Relaxed surfaces of Sc5HfN4 (C2/m)

Miller indices refer to the conventional cell with roughly a = 13.8 Å, b = 3.2 Å, c = 6.4 Å, beta = 103.4°. A slab's termination, or an adsorbate's site, needn't be the most stable one. Unless it was free, the lattice is the bulk crystal's, which may come from another functional.

A (100) slab (2 Hf, 8 N and 10 Sc atoms), relaxed in PBEsol:
20
Lattice="3.1788 0 0 0 6.4066 0 0 0 26.2013" pbc="T T F"
N 0 6.405 7.51
Sc 1.589 1.474 7.579
Sc 1.589 4.927 7.573
N 1.589 1.587 9.73
Sc 0 3.213 9.713
N 1.589 4.809 9.728
Hf 0 6.401 9.761
Sc 1.589 1.51 11.926
N 0 0.018 11.99
Sc 1.589 4.902 11.991
N 1.589 4.785 14.212
Sc 0 6.308 14.211
Sc 0 3.294 14.275
Hf 1.589 4.809 16.44
Sc 1.589 1.591 16.488
N 0 3.217 16.471
N 0 6.401 16.474
Sc 0 3.329 18.623
Sc 0 6.283 18.628
N 1.589 4.805 18.691

A (11-2) slab (5 Hf, 20 N and 25 Sc atoms), relaxed in PBEsol:
50
Lattice="7.0821 0 0 2.8759 8.5553 0 0 0 24.1658" pbc="T T F"
Sc 3.476 3.719 7.462
Sc 6.458 5.087 7.496
N 7.131 7.095 7.549
Sc 5.013 0.557 7.613
N 8.516 4.276 7.56
N 4.263 5.66 7.566
Sc 4.936 7.72 7.64
N 9.941 8.512 7.583
Sc 0.724 2.117 7.7
Hf 9.224 6.4 7.742
N 4.941 0.698 9.785
N 7.788 2.106 9.818
Sc 4.281 5.733 9.788
N 2.143 6.372 9.816
Sc 7.101 7.171 9.777
N 4.988 7.789 9.822
Hf 2.867 8.518 9.85
Sc 2.819 1.313 9.869
Sc 5.68 2.736 9.867
Sc 1.431 4.236 9.87
Sc 4.96 0.736 11.989
Sc 4.949 7.872 12.004
N 2.831 1.361 12.101
Hf 0.702 2.09 12.083
N 5.656 2.818 12.065
N 1.42 4.223 12.082
Sc 2.14 6.367 12.083
N 9.943 8.512 12.084
Sc 3.526 3.443 12.176
Sc 6.414 4.862 12.162
Sc 2.807 1.444 14.299
N 0.698 2.073 14.348
Sc 5.668 2.866 14.297
Hf 8.496 4.217 14.316
N 6.375 4.946 14.344
Sc 9.932 8.499 14.296
N 3.546 3.481 14.38
Sc 4.262 5.564 14.388
N 9.219 6.362 14.35
Sc 7.081 7.002 14.378
Hf 2.139 6.334 16.424
Sc 7.763 2.062 16.466
Sc 6.427 5.015 16.525
Sc 3.474 3.622 16.553
N 1.422 4.222 16.582
N 4.231 5.64 16.617
N 7.1 7.074 16.6
N 2.847 8.459 16.605
Sc 5.01 0.461 16.704
Sc 4.904 7.648 16.67

A (401) slab (4 Hf, 16 N and 20 Sc atoms), relaxed in PBEsol with the first 17 atoms held:
40
Lattice="3.1788 0 0 1.5894 15.9015 0 0 0 28.3477" pbc="T T F"
N 3.179 2.978 12.144
N 3.179 13.59 12.16
Sc 1.589 14.962 12.734
Hf 1.589 4.425 12.822
Sc 3.179 9.79 12.909
N 3.179 5.873 13.499
N 1.589 11.163 13.483
Sc 3.179 12.542 14.126
Sc 3.179 2.116 14.222
Sc 1.589 7.329 14.174
N 3.179 8.786 14.849
N 1.589 3.496 14.864
Sc 3.179 4.869 15.438
Hf 1.589 10.233 15.526
Sc 3.179 15.598 15.614
N 3.179 1.069 16.188
N 3.179 11.68 16.203
Sc 1.589 14.081 7.552
N 3.179 15.476 8.098
Sc 3.179 0.866 8.78
Sc 3.179 11.766 8.891
N 1.589 13.077 9.465
Hf 3.179 14.529 10.142
Sc 3.179 4.01 10.232
N 3.179 0.087 10.794
N 1.589 5.379 10.8
Sc 1.589 1.547 11.453
Sc 3.179 6.701 11.483
Sc 1.589 12.225 11.538
Sc 1.589 2.42 16.94
Sc 3.179 7.96 16.866
Sc 1.589 13.092 16.9
N 1.589 9.275 17.551
N 3.179 14.545 17.562
Sc 3.179 10.645 18.114
Hf 3.179 0.099 18.166
N 1.589 1.426 18.808
Sc 3.179 13.785 19.599
N 1.589 15.153 20.233
Sc 1.589 0.666 20.643
